Relaxed surfaces of IrGa (Pm-3m)

Miller indices refer to the conventional cell with roughly a = 3.0 Å. A slab's termination, or an adsorbate's site, needn't be the most stable one. Unless it was free, the lattice is the bulk crystal's, which may come from another functional.

A (110) slab (4 Ga and 4 Ir atoms), relaxed in r2SCAN:
8
Lattice="3.0262 0 0 0 4.2797 0 0 0 20.7396" pbc="T T F"
Ga 1.513 2.14 6.977
Ir 0 0 7.286
Ga 1.513 0 9.287
Ir 0 2.14 9.363
Ir 0 0 11.377
Ga 1.513 2.14 11.453
Ir 0 2.14 13.453
Ga 1.513 0 13.762

A (110) slab with CO added as an adsorbate (1 C, 8 Ga, 8 Ir and 1 O atoms), relaxed in r2SCAN with the first 8 atoms held:
18
Lattice="3.0262 4.2797 0 -3.0262 4.2797 0 0 0 20.7396" pbc="T T F"
Ga -1.513 2.14 5.727
Ga 1.513 2.14 5.727
Ir 0 0 6.036
Ir 0 4.28 6.036
Ga -1.513 4.28 8.037
Ga 1.513 4.28 8.037
Ir 0 2.14 8.113
Ir 0 6.42 8.113
Ir -0.001 0.064 10.172
Ir -0.001 4.216 10.172
Ga -1.504 6.42 10.182
Ga 1.502 6.42 10.182
Ir -0.002 6.42 12.175
Ga -1.516 4.28 12.392
Ga 1.511 4.28 12.392
Ir -0.002 2.14 12.467
C -0.005 2.138 14.316
O -0.007 2.136 15.464
